Relaxed point defects in Sm2MgPdO6 (P21/c)

Each is one defect in a periodic cell, named by the atoms that it adds and removes. Nearby atoms may have rearranged, and its site needn't be the most stable one. Unless it was free, the lattice is the bulk crystal's, which may come from another functional.

Mg in place of one O atom (Mg9O47Pd8Sm16, charge -1, atomic moments summing to 2.9 μB), loosely relaxed in r2SCAN:
80
Lattice="-10.778 0 0.0079 -5.356 5.6658 7.7278 5.356 5.6658 -7.7278" pbc="T T T"
Sm -2.67 5.112 -5.937
Sm 2.486 5.281 -5.865
O -0.514 5.81 -5.829
O -5.953 5.458 -5.738
O 1.631 6.874 -4.409
O 1.04 4.065 -4.287
O -4.27 3.937 -4.161
O -3.655 6.62 -4.25
Pd 0.014 5.745 -3.93
Mg 2.605 2.895 -3.764
Pd -5.327 5.555 -3.807
O -6.957 4.495 -3.453
O -1.56 4.563 -3.508
O -6.393 7.258 -3.485
O -1.049 7.405 -3.539
O 0.579 5.624 -2.056
Sm -0.019 8.92 -2.062
Sm -2.562 6.083 -1.993
O -3.359 8.345 -2.013
O -3.075 2.7 -1.889
Sm -0.162 3.324 -1.907
O -4.767 5.472 -1.932
Sm -7.927 5.911 -1.94
O -8.649 8.16 -1.94
O -8.76 2.773 -1.838
Sm -5.362 3.16 -1.847
Sm -5.674 8.912 -1.823
O -1.134 7.555 -0.602
O -6.305 1.739 -0.366
O -6.89 4.485 -0.434
O -6.549 7.241 -0.391
O -1.698 10.239 -0.415
O -6.998 10.337 -0.386
O -1.38 4.74 -0.333
Mg 0.057 6.145 -0.263
O -0.844 1.802 -0.209
Pd -2.765 8.556 -0.104
Mg -5.345 5.677 -0.035
Pd -8.25 8.228 0.042
Mg -10.734 11.233 -0.031
Pd -8.1 2.924 0.056
Pd -2.533 2.885 0.083
O -3.685 1.035 0.337
O -3.749 6.877 0.321
O -4.406 9.571 0.328
O -4.186 4.011 0.428
O -9.447 4.822 0.359
O -9.785 9.479 0.412
O -9.084 1.07 0.48
Mg -11.015 4.447 1.439
Sm -5.268 2.451 1.81
O -7.416 3.127 1.917
O -5.728 5.874 1.949
O -11.47 6.2 1.916
Sm -5.268 8.168 1.934
O -7.539 8.474 1.93
O -2.366 8.665 1.878
O -1.789 3.272 1.983
Sm -7.988 5.414 2.011
Sm -2.944 5.424 1.95
Sm -10.575 1.943 2.054
Sm -10.905 8.417 2.133
O -9.767 3.867 2.991
O -4.315 3.997 3.431
O -9.169 6.825 3.428
O -3.774 6.864 3.514
Mg -8.103 2.87 3.783
Mg -13.396 2.865 3.85
Pd -10.793 5.731 3.873
Pd -5.335 5.698 3.895
Mg -8.027 8.456 3.87
O -7.014 4.601 4.237
O -6.37 7.353 4.32
O -12.406 4.575 4.388
O -11.888 7.538 4.395
O -10.111 5.414 5.737
O -4.768 5.491 5.787
Sm -7.98 6.082 5.84
Sm -13.273 6.156 5.891
Mg -10.703 5.689 7.66

Mg in place of one O atom (Mg9O47Pd8Sm16, charge -3, atomic moments summing to 2.9 μB), loosely relaxed in r2SCAN:
80
Lattice="-10.778 0 0.0079 -5.356 5.6658 7.7278 5.356 5.6658 -7.7278" pbc="T T T"
Sm -2.664 5.102 -5.948
O -0.526 5.831 -5.855
Sm 2.493 5.229 -5.833
O -5.98 5.457 -5.729
O 1.597 6.882 -4.457
O 0.986 4.043 -4.282
O -3.684 6.571 -4.302
O -4.329 3.905 -4.144
Pd -0.013 5.744 -3.958
Pd -5.369 5.55 -3.802
Mg -8.175 2.908 -3.714
O -1.607 4.58 -3.526
O -6.395 7.276 -3.498
O -1.066 7.403 -3.537
O -7.013 4.54 -3.364
O -3.5 8.269 -2.183
O 0.568 5.58 -2.108
Sm -0.028 8.95 -2.074
Sm -0.196 3.3 -1.969
Sm -2.638 6.131 -2.018
O -3.057 2.701 -1.893
O -4.812 5.482 -1.922
O -8.676 8.118 -1.919
O -8.816 2.781 -1.824
Sm -5.367 3.168 -1.831
Sm -7.966 5.859 -1.769
Sm -5.682 8.879 -1.805
O -1.167 7.595 -0.658
O -6.133 1.711 -0.408
O -1.304 4.722 -0.357
Mg -0.022 6.21 -0.409
O -1.637 10.279 -0.441
O -6.978 10.386 -0.378
O -6.897 4.442 -0.331
O -6.522 7.237 -0.333
O -0.82 1.812 -0.223
Pd -2.771 8.586 -0.136
Mg -5.331 5.648 -0.013
Mg -10.724 11.233 -0.027
Pd -8.226 2.892 0.11
Pd -2.505 2.879 0.083
Pd -8.224 8.255 0.068
O -3.589 0.987 0.329
O -3.739 6.82 0.325
O -4.414 9.584 0.347
O -4.16 3.993 0.418
O -9.342 5.392 0.367
O -9.785 9.479 0.437
O -9.104 1.04 0.482
Mg -10.87 4.529 1.321
Sm -5.305 2.444 1.746
O -7.438 3.078 1.936
Sm -5.206 8.131 1.903
Sm -10.6 1.956 2.043
O -1.75 3.302 1.968
Sm -7.929 5.406 2.033
Sm -2.934 5.405 1.962
O -5.686 5.839 1.966
O -11.543 6.167 1.979
O -7.492 8.489 1.953
O -2.354 8.666 2.047
Sm -10.943 8.371 2.129
O -9.743 3.909 2.878
O -4.31 3.978 3.438
O -9.178 6.819 3.422
O -3.771 6.857 3.527
Mg -8.125 2.856 3.753
Mg -13.405 2.829 3.863
Pd -10.803 5.702 3.88
Pd -5.313 5.682 3.91
Mg -8.051 8.45 3.859
O -6.997 4.572 4.267
O -6.391 7.32 4.311
O -12.42 4.551 4.423
O -11.887 7.538 4.435
O -10.065 5.344 5.709
O -4.718 5.498 5.796
Sm -7.962 6.072 5.856
Sm -13.223 6.203 5.937
Mg -10.643 5.675 7.642

Mg in place of one Sm atom (Mg9O48Pd8Sm15, charge -1), relaxed in r2SCAN:
80
Lattice="-10.778 0 0.0079 -5.356 5.6658 7.7278 5.356 5.6658 -7.7278" pbc="T T T"
Mg -0.034 5.666 -7.722
Sm -2.823 5.289 -5.8
Sm 2.604 5.32 -5.778
O -5.917 5.836 -5.781
O -0.605 5.863 -5.779
O 1.551 6.829 -4.365
O 1.026 3.997 -4.298
O -3.731 6.764 -4.253
O -4.403 3.973 -4.223
Pd 0.004 5.671 -3.865
Mg -2.709 2.839 -3.842
Mg -8.097 2.883 -3.85
Pd -5.406 5.704 -3.847
Mg -8.066 8.404 -3.827
O -6.295 7.459 -3.588
O -1.605 4.529 -3.425
O -7.106 4.699 -3.395
O -1.037 7.344 -3.429
O 0.646 5.471 -1.969
O -8.634 2.647 -1.919
O -3.274 2.643 -1.914
Sm -0.086 3.22 -1.926
Sm -5.515 3.283 -1.936
O -4.826 5.54 -1.943
Mg -8.139 5.862 -1.937
Sm -2.596 6.049 -1.931
O -8.541 8.015 -1.891
O -3.254 8.328 -1.902
Sm -5.515 8.834 -1.904
Sm 0.014 8.815 -1.912
O -7.132 4.611 -0.475
O -6.446 1.747 -0.408
O -1.078 1.702 -0.413
O -1.638 4.511 -0.417
O -1.063 7.371 -0.41
O -7.049 10.157 -0.426
O -1.637 10.18 -0.413
O -6.348 7.462 -0.238
Pd -2.696 2.832 -0.013
Pd -8.081 2.87 -0.017
Mg -10.73 5.678 -0.017
Mg -5.426 5.694 -0.024
Pd -8.057 8.443 0.013
Pd -2.675 8.509 0.007
O -9.095 1.161 0.401
O -3.73 1.155 0.394
O -9.713 3.952 0.393
O -4.322 3.967 0.38
O -3.705 6.82 0.423
O -9.706 9.574 0.356
O -4.275 9.649 0.428
O -9.145 6.845 0.52
Sm -10.666 2.463 1.943
Sm -5.277 2.47 1.92
O -7.521 3.039 1.904
O -2.14 3 1.901
Sm -8.151 5.309 1.931
Sm -2.773 5.276 1.949
Sm -10.659 8.123 1.944
Sm -5.281 8.116 1.924
O -7.536 8.708 1.941
O -2.113 8.702 1.926
O -11.315 5.845 1.956
O -5.897 5.816 1.967
O -9.679 4.021 3.434
O -4.302 3.966 3.487
O -9.126 6.777 3.497
O -3.728 6.789 3.475
Mg -8.04 2.84 3.876
Pd -5.342 5.647 3.883
Pd -10.756 5.662 3.872
O -12.387 4.534 4.262
O -6.95 4.523 4.29
O -6.399 7.327 4.287
O -11.789 7.368 4.284
O -4.758 5.444 5.783
O -10.217 5.454 5.786
Sm -7.973 6.016 5.788
Sm -13.309 6.063 5.787
Mg -16.116 5.657 7.72

Pd in place of one O atom (Mg8O47Pd9Sm16, charge +2), loosely relaxed in r2SCAN:
80
Lattice="-10.778 0 0.0079 -5.356 5.6658 7.7278 5.356 5.6658 -7.7278" pbc="T T T"
Sm 2.481 5.258 -5.858
Sm -2.709 5.255 -5.795
O -0.489 5.842 -5.807
O -5.99 5.482 -5.727
O 1.047 3.996 -4.293
O 1.63 6.78 -4.303
O -4.323 3.916 -4.193
O -3.751 6.678 -4.187
Pd 0.019 5.675 -3.891
Mg -8.105 2.829 -3.814
Pd -5.384 5.515 -3.792
Mg -8.104 8.474 -3.838
O -1.607 4.556 -3.486
O -1.046 7.356 -3.523
O -6.418 7.253 -3.437
O -6.954 4.405 -3.345
Sm -0.118 3.148 -2.019
O 0.609 5.462 -2.002
Sm -2.648 6.074 -2.024
O -3.338 8.356 -2.015
Sm -0.076 8.928 -2.043
O -3.102 2.693 -1.893
O -4.845 5.414 -1.911
Sm -7.934 5.976 -1.928
O -8.627 8.27 -1.897
Sm -5.585 8.87 -1.864
O -8.715 2.654 -1.848
Sm -5.415 3.104 -1.834
O -1.178 7.498 -0.599
O -6.461 7.345 -0.35
O -7.053 10.183 -0.38
O -1.7 10.203 -0.438
O -6.469 1.716 -0.349
O -1.019 1.655 -0.324
O -1.259 4.423 -0.325
O -7.132 4.56 -0.279
Mg 0.014 6.136 -0.316
Pd -2.751 8.535 -0.09
Pd -2.589 2.817 0.033
Mg -5.351 5.65 -0.02
Pd -8.082 8.483 0.014
Mg -10.769 11.248 -0.003
Pd -8.241 2.877 0.107
O -3.724 1.207 0.331
O -3.69 6.806 0.313
O -4.358 9.637 0.339
O -4.219 3.963 0.391
O -9.679 9.595 0.413
O -9.168 1.116 0.53
O -9.135 6.847 0.453
Pd -10.451 4.284 1.11
Sm -5.312 2.475 1.893
O -7.523 3.105 1.935
O -5.674 5.824 1.943
O -11.439 5.971 1.92
Sm -5.214 8.134 1.903
O -7.483 8.621 1.916
O -2.243 8.641 1.864
O -2.118 2.974 1.958
Sm -2.88 5.284 1.971
Sm -7.899 5.49 1.986
Sm -10.737 8.27 1.991
Sm -10.788 1.985 2.112
O -9.682 4.113 3.051
O -4.325 3.968 3.493
O -9.182 6.84 3.454
O -3.714 6.784 3.525
Mg -8.077 2.866 3.797
Pd -10.781 5.696 3.828
Pd -5.319 5.67 3.884
Mg -8.037 8.492 3.862
O -6.983 4.577 4.227
O -6.409 7.313 4.203
O -12.36 4.52 4.287
O -11.808 7.321 4.343
O -10.188 5.457 5.714
O -4.824 5.517 5.796
Sm -7.955 6.045 5.783
Sm -13.348 6.075 5.838
Mg -10.753 5.695 7.678

Pd in place of one O atom (Mg8O47Pd9Sm16, charge +4), loosely relaxed in r2SCAN:
80
Lattice="-10.778 0 0.0079 -5.356 5.6658 7.7278 5.356 5.6658 -7.7278" pbc="T T T"
Sm 2.509 5.324 -5.76
O -0.569 5.955 -5.788
Sm -2.775 5.234 -5.721
O -5.987 5.942 -5.721
O -4.405 3.966 -4.265
O -3.84 6.828 -4.348
O 0.969 4.03 -4.248
O 1.59 6.823 -4.229
Mg -8.086 2.846 -3.868
Pd -5.423 5.666 -3.85
Pd -0.04 5.773 -3.898
Mg -8.142 8.5 -3.791
O -1.765 4.694 -3.613
O -1.057 7.412 -3.469
O -7.038 4.528 -3.396
O -6.45 7.344 -3.408
Sm -0.413 3.511 -2.253
Sm -5.375 3.206 -1.983
O 0.518 5.598 -1.969
O -8.578 2.505 -1.853
O -3.096 2.672 -1.949
O -4.863 5.499 -1.948
Sm -7.992 6.075 -1.907
Sm -2.67 6.118 -1.917
O -3.249 8.346 -1.929
O -8.62 8.358 -1.856
Sm -0.1 8.839 -1.941
Sm -5.467 8.832 -1.825
Pd -10.065 1.735 -0.747
O -1.654 4.512 -0.465
O -1.724 10.102 -0.488
O -6.398 1.759 -0.425
O -1.078 7.384 -0.372
O -1.169 1.449 -0.297
O -6.987 4.573 -0.327
O -6.465 7.365 -0.307
O -7.105 10.212 -0.326
Mg -5.391 0.028 0.034
Pd -2.669 2.819 -0.011
Pd -7.945 2.903 -0.016
Mg -0.004 5.647 -0.026
Mg -5.324 5.676 -0.006
Pd -2.712 8.491 -0.002
Pd -8.086 8.482 0.055
O -9.859 3.553 0.218
Mg -0.221 10.959 0.233
O -4.252 3.946 0.312
O -3.734 1.174 0.394
O -9.092 6.746 0.435
O -3.73 6.818 0.399
O -4.333 9.63 0.39
O -9.684 9.599 0.508
Sm -5.221 2.551 1.935
O -2.315 3.008 1.931
O -7.482 3.083 1.894
Sm -2.789 5.316 1.918
O -11.259 5.69 1.92
Sm -10.712 8.034 1.944
Sm -5.243 8.109 1.924
O -7.497 8.641 1.943
O -2.151 8.718 1.902
Sm -7.983 5.386 2.019
O -5.731 5.761 2.023
Sm -10.881 2.632 2.22
O -9.59 4.052 3.453
O -9.135 6.779 3.497
O -3.666 6.782 3.527
O -4.281 4.04 3.585
Mg -8.042 2.844 3.831
Pd -10.707 5.634 3.83
Mg -8.133 8.455 3.807
Pd -5.295 5.712 3.949
O -12.237 4.398 4.164
O -11.762 7.326 4.206
O -6.403 7.359 4.208
O -6.92 4.584 4.285
Sm -13.104 5.912 5.62
O -10.315 5.503 5.784
Sm -8.049 5.978 5.762
O -4.726 5.627 5.972

Pd in place of one O atom (Mg8O47Pd9Sm16, charge +3, atomic moments summing to 0.9 μB), loosely relaxed in r2SCAN:
80
Lattice="-10.778 0 0.0079 -5.356 5.6658 7.7278 5.356 5.6658 -7.7278" pbc="T T T"
Sm 2.5 5.332 -5.761
O -0.559 5.938 -5.785
Sm -2.769 5.252 -5.723
O -6.002 5.928 -5.715
O -4.402 3.974 -4.27
O 0.977 4.035 -4.252
O -3.838 6.823 -4.344
O 1.584 6.837 -4.243
Mg -8.082 2.849 -3.857
Pd -0.035 5.776 -3.894
Pd -5.42 5.667 -3.848
Mg -8.136 8.502 -3.795
O -1.752 4.688 -3.609
O -1.06 7.403 -3.453
O -7.034 4.536 -3.395
O -6.446 7.349 -3.407
Sm -0.356 3.519 -2.245
O -4.843 5.518 -1.954
O 0.531 5.611 -1.964
O -8.569 2.524 -1.876
O -3.144 2.664 -1.947
Sm -5.428 3.234 -1.939
Sm -7.975 6.065 -1.878
Sm -2.653 6.106 -1.919
O -3.254 8.341 -1.926
O -8.614 8.36 -1.855
Sm -0.094 8.839 -1.941
Sm -5.469 8.846 -1.841
Pd -10.091 1.687 -0.735
O -1.652 4.502 -0.481
O -1.725 10.094 -0.502
O -6.376 1.732 -0.417
O -1.077 7.384 -0.375
O -1.22 1.418 -0.312
O -6.984 4.661 -0.319
O -6.445 7.413 -0.302
O -7.106 10.223 -0.321
Mg -5.385 0.025 0.026
Pd -7.968 2.832 0.014
Pd -2.683 2.815 -0.018
Mg -0.007 5.645 -0.024
Mg -5.33 5.697 -0.015
Pd -2.711 8.49 0
Pd -8.083 8.496 0.058
O -9.896 3.51 0.21
Mg -0.234 10.952 0.241
O -4.254 3.962 0.323
O -3.74 1.173 0.403
O -9.096 6.757 0.436
O -3.726 6.818 0.408
O -4.327 9.634 0.394
O -9.687 9.601 0.51
Sm -5.239 2.547 1.916
O -7.481 3.046 1.93
O -2.293 3.003 1.926
Sm -2.798 5.305 1.924
O -11.271 5.7 1.916
Sm -5.247 8.113 1.92
O -7.498 8.659 1.948
O -2.141 8.724 1.905
Sm -7.974 5.337 1.973
O -5.738 5.777 2.021
Sm -10.7 8.031 1.951
Sm -10.862 2.607 2.19
O -9.604 4.038 3.44
O -9.114 6.764 3.473
O -3.668 6.786 3.519
O -4.289 4.034 3.572
Mg -8.044 2.842 3.839
Pd -10.701 5.634 3.823
Mg -8.133 8.462 3.82
Pd -5.298 5.712 3.944
O -12.255 4.424 4.176
O -11.744 7.334 4.205
O -6.394 7.373 4.218
O -6.918 4.578 4.282
Sm -13.099 5.957 5.641
Sm -8.045 5.984 5.746
O -10.301 5.489 5.775
O -4.732 5.6 5.954

Pd in place of one O atom (Mg8O47Pd9Sm16, charge +1, atomic moments summing to 0.9 μB), loosely relaxed in r2SCAN:
80
Lattice="-10.778 0 0.0079 -5.356 5.6658 7.7278 5.356 5.6658 -7.7278" pbc="T T T"
Sm -2.739 5.263 -5.802
Sm 2.505 5.262 -5.824
O -0.513 5.835 -5.798
O -5.983 5.542 -5.738
O 1.037 3.994 -4.285
O 1.608 6.787 -4.297
O -4.33 3.929 -4.21
O -3.757 6.685 -4.191
Pd 0.003 5.675 -3.884
Mg 2.657 8.479 -3.852
Mg -8.108 2.826 -3.823
Pd -5.392 5.539 -3.807
O -1.618 4.547 -3.487
O -1.055 7.352 -3.503
O -6.986 4.443 -3.38
O -6.438 7.26 -3.446
Sm -0.126 3.17 -1.996
O 0.581 5.473 -1.979
Sm -2.647 6.05 -1.998
O -3.321 8.345 -1.981
Sm -0.079 8.934 -2.03
O -8.703 2.665 -1.867
O -3.157 2.675 -1.902
O -4.854 5.434 -1.919
Sm -7.95 5.979 -1.909
O -8.633 8.27 -1.9
Sm -5.564 8.866 -1.895
Sm -5.462 3.12 -1.838
O -1.167 7.513 -0.571
O -6.389 1.664 -0.384
O -1.458 4.479 -0.386
O -6.459 7.353 -0.366
O -7.048 10.173 -0.388
O -1.682 10.202 -0.444
O -1.022 1.689 -0.339
O -7.088 4.551 -0.309
Mg -0.032 6.115 -0.273
Pd -2.742 8.54 -0.069
Pd -2.624 2.823 0.014
Mg -5.354 5.655 -0.013
Pd -8.084 8.481 0.01
Mg -10.762 11.277 -0.001
Pd -8.204 2.88 0.086
O -3.694 6.816 0.337
O -3.687 1.158 0.352
O -4.25 3.955 0.385
O -9.134 6.836 0.449
O -9.686 9.594 0.415
O -4.348 9.632 0.364
O -9.167 1.132 0.522
Pd -10.237 4.253 0.974
Sm -5.319 2.461 1.872
O -2.138 2.977 1.943
O -7.525 3.1 1.944
Sm -2.812 5.277 1.941
O -5.711 5.837 1.944
O -11.363 5.919 1.899
Sm -5.227 8.135 1.91
O -7.495 8.625 1.916
O -2.213 8.648 1.876
Sm -7.916 5.456 2.025
Sm -10.722 8.228 1.994
Sm -10.791 2.068 2.111
O -9.718 4.032 3.235
O -4.329 3.973 3.473
O -9.16 6.812 3.475
O -3.705 6.781 3.491
Mg -8.084 2.858 3.822
Pd -10.77 5.668 3.83
Pd -5.309 5.676 3.879
Mg -8.044 8.492 3.866
O -6.973 4.581 4.24
O -6.4 7.324 4.221
O -12.374 4.526 4.275
O -11.796 7.334 4.299
O -10.191 5.438 5.722
O -4.793 5.515 5.791
Sm -7.971 6.045 5.79
Sm -13.315 6.092 5.845
Mg -10.728 5.674 7.686

Pd in place of one O atom (Mg8O47Pd9Sm16, charge -1, atomic moments summing to 1 μB), loosely relaxed in r2SCAN:
80
Lattice="-10.778 0 0.0079 -5.356 5.6658 7.7278 5.356 5.6658 -7.7278" pbc="T T T"
Pd -6.099 5.14 -6.142
O -0.552 5.848 -5.757
Sm -2.828 5.274 -5.75
Sm 2.172 5.261 -5.725
O -3.802 6.801 -4.288
O -4.361 3.944 -4.235
O 0.908 3.945 -4.211
O 1.529 6.836 -4.209
Pd -5.415 5.655 -3.862
Mg 2.677 8.495 -3.866
Mg -8.104 2.844 -3.839
Pd -0.078 5.692 -3.81
Mg -2.711 8.491 -3.843
O -6.453 7.354 -3.481
O -7.055 4.532 -3.41
O -1.694 4.583 -3.419
O -1.065 7.372 -3.425
Sm -0.127 3.281 -1.962
O -8.68 2.611 -1.901
O -3.221 2.632 -1.912
Sm -5.444 3.275 -1.927
O 0.545 5.529 -1.928
Sm -7.948 6.055 -1.914
O -8.62 8.317 -1.898
O -3.253 8.354 -1.917
Sm -5.486 8.823 -1.909
Sm -0.088 8.856 -1.871
O -4.802 5.446 -1.76
Sm -2.704 6.07 -1.843
O -6.457 1.733 -0.404
O -1.012 1.81 -0.424
O -7.06 4.513 -0.385
O -1.671 4.523 -0.378
O -6.433 7.35 -0.38
O -7.054 10.188 -0.413
O -1.423 10.374 -0.448
O -1.042 7.393 -0.332
Pd -8.089 2.835 0
Pd -2.686 2.823 0.004
Mg 0.002 5.677 -0.002
Pd -8.07 8.505 0.018
Pd -2.692 8.535 0.024
Mg -5.393 5.607 0.07
O -3.75 1.145 0.374
O -9.713 3.949 0.407
O -4.321 3.868 0.437
O -9.111 6.821 0.423
O -9.681 9.649 0.425
O -4.387 9.634 0.4
O -9.101 1.179 0.452
O -3.785 6.695 0.5
Sm -5.333 2.483 1.944
O -7.551 3.011 1.924
O -2.121 2.96 1.909
Sm -8.211 5.278 1.929
Sm -2.757 5.266 1.916
Sm -5.268 8.037 1.891
O -7.501 8.678 1.938
Sm -10.66 2.431 1.957
O -11.279 5.806 1.955
O -6.01 5.806 1.973
Sm -10.672 8.061 1.958
O -2.169 8.725 1.959
O -9.711 3.978 3.447
O -4.301 3.99 3.381
O -3.734 6.786 3.422
O -9.116 6.762 3.485
Pd -5.338 5.641 3.835
Pd -10.738 5.644 3.86
Mg -8.048 8.478 3.87
O -12.348 4.515 4.237
O -6.942 4.513 4.315
O -11.763 7.347 4.255
O -6.396 7.301 4.32
O -4.58 5.403 5.626
Sm -13.189 6.052 5.73
O -10.24 5.467 5.782
Sm -7.988 6.017 5.812
Mg -5.16 5.943 7.309
Mg -10.796 5.676 7.713

Pd in place of one Sm atom (Mg8O48Pd9Sm15, charge +1), loosely relaxed in r2SCAN:
80
Lattice="-10.778 0 0.0079 -5.356 5.6658 7.7278 5.356 5.6658 -7.7278" pbc="T T T"
Sm -2.833 5.283 -5.779
Sm 2.575 5.366 -5.813
O -0.609 5.844 -5.759
O -5.949 5.811 -5.744
O 1.514 6.871 -4.457
O 1.06 4.023 -4.323
O -4.45 3.971 -4.184
O -3.74 6.729 -4.228
Pd 0.05 5.676 -3.867
Mg -8.085 8.378 -3.856
Mg -2.692 8.465 -3.863
Mg -8.124 2.935 -3.783
Pd -5.444 5.737 -3.788
O -6.272 7.524 -3.614
O -1.561 4.507 -3.43
O -1.041 7.316 -3.418
O -7.171 4.88 -3.194
O 0.759 5.429 -1.968
Sm -2.603 6.02 -1.953
Sm -5.445 8.88 -1.976
O -8.687 2.612 -1.897
O -3.231 2.645 -1.937
Sm -5.448 3.233 -1.927
Sm -0.126 3.174 -1.921
O -4.814 5.517 -1.915
O -8.667 8.002 -1.944
O -3.201 8.319 -1.892
Sm -0.129 8.857 -1.941
Pd -8.093 6.029 -1.481
O -6.567 7.214 -0.596
O -7.052 10.115 -0.477
O -6.485 1.725 -0.409
O -1.091 1.685 -0.401
O -7.159 4.531 -0.439
O -1.637 4.514 -0.43
O -1.039 7.376 -0.366
O -1.641 10.17 -0.408
Pd -8.069 8.449 -0.053
Pd -8.126 2.826 -0.005
Pd -2.695 2.83 -0.023
Mg -10.773 5.634 0.004
Mg -5.374 5.679 -0.008
Pd -2.687 8.505 0.024
Mg -10.767 11.32 0.006
Mg -5.418 11.324 -0.003
O -3.747 1.154 0.344
O -8.994 6.69 0.256
O -9.112 1.133 0.425
O -9.726 3.944 0.427
O -4.327 3.961 0.363
O -9.673 9.57 0.388
O -4.33 9.604 0.374
O -3.757 6.859 0.462
Sm -5.294 2.477 1.904
O -7.557 3.01 1.915
O -2.152 3.002 1.885
O -5.922 5.835 1.935
O -11.289 5.892 1.939
O -7.512 8.667 1.863
Sm -10.683 2.445 1.953
Sm -8.157 5.256 2.004
Sm -2.769 5.275 1.969
Sm -5.238 8.138 1.993
Sm -10.756 8.182 1.963
O -2.164 8.738 1.972
O -9.155 6.808 3.43
O -9.709 4.018 3.49
O -4.32 3.976 3.478
O -3.743 6.796 3.492
Mg -8.068 8.495 3.849
Pd -10.77 5.696 3.856
Pd -5.358 5.653 3.865
O -6.986 4.531 4.25
O -12.404 4.556 4.225
O -6.408 7.331 4.258
O -11.804 7.419 4.258
O -4.795 5.449 5.774
O -10.241 5.507 5.771
Sm -7.982 6.023 5.79
Sm -13.338 6.06 5.756

Pd in place of one Mg atom (Mg7O48Pd9Sm16, charge +2), loosely relaxed in r2SCAN:
80
Lattice="-10.778 0 0.0079 -5.356 5.6658 7.7278 5.356 5.6658 -7.7278" pbc="T T T"
Mg -0.031 5.665 -7.724
Sm 2.484 5.297 -5.751
O -6.044 5.907 -5.813
O -0.522 5.853 -5.778
Sm -2.744 5.298 -5.718
O -4.369 3.983 -4.252
O -3.798 6.792 -4.252
O 1.008 3.988 -4.242
O 1.588 6.806 -4.232
Mg -8.099 2.832 -3.855
Mg -2.71 2.832 -3.859
Pd -5.408 5.663 -3.875
Pd -0.021 5.678 -3.857
O -7.03 4.547 -3.472
O -1.649 4.561 -3.491
O -6.439 7.342 -3.465
O -1.078 7.332 -3.476
Sm -0.092 3.248 -1.972
O -4.9 5.514 -1.967
Sm -0.095 8.792 -1.972
O -8.645 2.637 -1.913
O -3.234 2.645 -1.911
Sm -5.48 3.197 -1.94
O 0.521 5.523 -1.947
Sm -8.006 6.032 -1.935
Sm -2.619 6.031 -1.931
O -8.624 8.314 -1.903
O -3.226 8.329 -1.898
Sm -5.48 8.848 -1.916
O -1.006 1.698 -0.455
O -1.624 10.207 -0.482
O -6.484 1.705 -0.407
O -7.041 4.48 -0.388
O -1.646 4.49 -0.421
O -6.502 7.378 -0.354
O -1.08 7.364 -0.393
O -7.043 10.174 -0.397
Pd -10.776 -0.001 0.008
Pd -8.102 2.835 -0.011
Pd -2.682 2.814 0.003
Mg -5.388 5.666 0.004
Mg 0.001 5.666 0.001
Pd -8.091 8.515 0.007
Pd -2.674 8.497 0.02
O -3.731 1.154 0.403
O -9.697 3.965 0.401
O -4.273 3.951 0.361
O -9.131 6.841 0.429
O -3.736 6.852 0.399
O -4.289 9.629 0.418
O -9.142 1.116 0.482
O -9.765 9.635 0.465
Sm -5.298 2.483 1.922
O -7.551 3 1.907
O -2.152 3.016 1.912
Sm -8.157 5.299 1.941
Sm -2.771 5.297 1.945
Sm -5.296 8.136 1.947
O -7.542 8.686 1.92
O -2.129 8.696 1.922
Sm -10.683 2.535 1.979
O -11.3 5.809 1.956
O -5.875 5.818 1.975
Sm -10.682 8.083 1.982
O -9.702 3.996 3.483
O -4.338 3.989 3.471
O -9.127 6.769 3.5
O -3.748 6.785 3.479
Mg -8.068 2.832 3.868
Mg -2.678 2.833 3.865
Pd -10.756 5.652 3.865
Pd -5.37 5.668 3.883
O -12.366 4.527 4.242
O -6.979 4.539 4.257
O -11.785 7.343 4.252
O -6.407 7.347 4.264
Sm -8.034 6.031 5.727
O -4.732 5.422 5.82
O -10.255 5.478 5.786
Sm -13.26 6.036 5.763

Pd in place of one Mg atom (Mg7O48Pd9Sm16, charge +1, atomic moments summing to 1 μB), loosely relaxed in r2SCAN:
80
Lattice="-10.778 0 0.0079 -5.356 5.6658 7.7278 5.356 5.6658 -7.7278" pbc="T T T"
Pd -5.421 5.665 -7.719
Sm 2.499 5.279 -5.779
O -6.036 5.898 -5.816
O -0.534 5.854 -5.778
Sm -2.76 5.289 -5.75
O -4.368 3.982 -4.266
O 1.012 3.987 -4.255
O -3.791 6.79 -4.273
O 1.597 6.797 -4.251
Mg -8.099 2.832 -3.856
Mg -2.71 2.832 -3.86
Pd -5.401 5.664 -3.881
Pd -0.017 5.676 -3.86
O -7.024 4.547 -3.482
O -1.643 4.557 -3.487
O -6.436 7.343 -3.471
O -1.068 7.335 -3.462
Sm -0.082 3.239 -1.961
O -4.879 5.511 -1.978
O -8.629 2.653 -1.906
O -3.246 2.658 -1.914
Sm -5.486 3.214 -1.932
O 0.532 5.514 -1.95
Sm -7.993 6.033 -1.938
Sm -2.615 6.025 -1.933
O -8.63 8.31 -1.903
O -3.255 8.302 -1.911
Sm -5.492 8.849 -1.916
Sm -0.104 8.81 -1.942
O -1.697 10.157 -0.467
O -6.455 1.718 -0.398
O -1.035 1.734 -0.445
O -7.025 4.531 -0.406
O -1.645 4.498 -0.42
O -6.477 7.372 -0.369
O -1.092 7.356 -0.397
O -7.05 10.179 -0.39
Mg -5.388 -0.001 0.004
Pd -2.691 2.831 -0.003
Pd -8.068 2.854 0.003
Mg -10.777 5.665 0.008
Mg -5.388 5.666 0.004
Pd -8.085 8.5 0.011
Pd -2.707 8.477 0.005
O -3.725 1.151 0.398
O -9.684 3.974 0.405
O -4.299 3.958 0.377
O -9.131 6.833 0.429
O -3.752 6.801 0.416
O -4.319 9.614 0.407
O -9.076 1.171 0.473
O -9.739 9.598 0.455
Sm -10.673 2.519 1.949
Sm -5.285 2.481 1.924
O -7.521 3.028 1.92
O -2.146 3.021 1.911
Sm -8.16 5.305 1.942
Sm -2.783 5.297 1.947
Sm -5.289 8.118 1.941
O -7.53 8.672 1.923
O -2.147 8.678 1.914
O -11.309 5.818 1.958
O -5.897 5.82 1.986
Sm -10.693 8.092 1.97
O -9.709 3.995 3.47
O -4.341 3.987 3.479
O -9.134 6.774 3.495
O -3.753 6.784 3.49
Mg -8.066 2.832 3.868
Mg -2.677 2.832 3.864
Pd -10.76 5.654 3.868
Pd -5.376 5.667 3.89
O -12.374 4.535 4.26
O -6.985 4.541 4.28
O -11.788 7.344 4.264
O -6.408 7.348 4.276
O -4.74 5.432 5.824
O -10.243 5.476 5.786
Sm -8.017 6.041 5.759
Sm -13.276 6.052 5.789
